Relaxed structures from a DFT study of gaseous Ir(C5Me5)(CO); name: carbonyl(pentamethylcyclopentadienyl)iridium

They can include metastable forms and fragments. An ion may have rearranged or come apart. Learned potentials proposed many of the starting structures.

The neutral form of Ir(C5Me5)(CO) (11 C, 15 H, 1 Ir and 1 O atoms, triplet), relaxed in ωB97X-D3(BJ):
28
pbc="F F F"
Ir -1.332 0.626 0.658
C 1.261 -0.546 2.42
C 0.643 -0.353 1.068
C -0.221 -1.286 0.392
C -0.623 -2.642 0.897
C -0.519 -0.747 -0.912
C -1.318 -1.428 -1.982
C 0.142 0.523 -1.03
C 0.148 1.404 -2.244
C 0.859 0.769 0.195
C 1.743 1.947 0.477
H 2.232 -1.062 2.332
H 1.432 0.417 2.921
H 0.615 -1.152 3.071
H 0.118 -3.406 0.606
H -1.598 -2.947 0.49
H -0.704 -2.652 1.993
H -2.099 -2.069 -1.549
H -1.81 -0.696 -2.637
H -0.668 -2.062 -2.608
H -0.785 1.3 -2.815
H 0.252 2.463 -1.967
H 0.987 1.145 -2.912
H 1.771 2.175 1.552
H 2.776 1.75 0.144
H 1.386 2.846 -0.044
C -2.134 2.306 0.741
O -2.557 3.38 0.738

The cation of Ir(C5Me5)(CO) (11 C, 15 H, 1 Ir and 1 O atoms, charge +1, doublet), relaxed in ωB97X-D3(BJ):
28
pbc="F F F"
Ir -1.291 0.618 0.636
C 1.307 -0.595 2.406
C 0.667 -0.384 1.071
C -0.205 -1.302 0.383
C -0.654 -2.63 0.917
C -0.512 -0.788 -0.927
C -1.289 -1.485 -1.997
C 0.05 0.534 -1.008
C 0.046 1.429 -2.206
C 0.789 0.787 0.245
C 1.65 1.98 0.515
H 2.279 -1.097 2.273
H 1.488 0.357 2.922
H 0.69 -1.23 3.056
H 0.077 -3.407 0.641
H -1.627 -2.925 0.501
H -0.733 -2.62 2.012
H -2.04 -2.167 -1.575
H -1.801 -0.771 -2.656
H -0.604 -2.087 -2.618
H -0.86 1.289 -2.809
H 0.114 2.487 -1.919
H 0.919 1.195 -2.838
H 1.734 2.179 1.592
H 2.662 1.794 0.12
H 1.258 2.88 0.024
C -1.909 2.431 0.641
O -2.205 3.528 0.599

The anion of Ir(C5Me5)(CO) (11 C, 15 H, 1 Ir and 1 O atoms, charge -1, doublet), relaxed in ωB97X-D3(BJ):
28
pbc="F F F"
Ir -1.323 0.764 0.616
C 1.312 -0.567 2.394
C 0.653 -0.34 1.064
C -0.236 -1.243 0.387
C -0.711 -2.563 0.928
C -0.511 -0.741 -0.933
C -1.26 -1.457 -2.02
C 0.149 0.529 -1.047
C 0.204 1.384 -2.281
C 0.867 0.778 0.187
C 1.79 1.934 0.446
H 2.274 -1.109 2.294
H 1.517 0.387 2.903
H 0.667 -1.156 3.063
H -0.009 -3.382 0.679
H -1.697 -2.829 0.518
H -0.811 -2.529 2.024
H -2.055 -2.093 -1.603
H -1.744 -0.743 -2.703
H -0.595 -2.106 -2.625
H -0.728 1.296 -2.86
H 0.324 2.446 -2.019
H 1.046 1.099 -2.941
H 1.819 2.18 1.519
H 2.824 1.717 0.117
H 1.449 2.836 -0.083
C -2.292 2.259 0.898
O -2.92 3.249 1.078
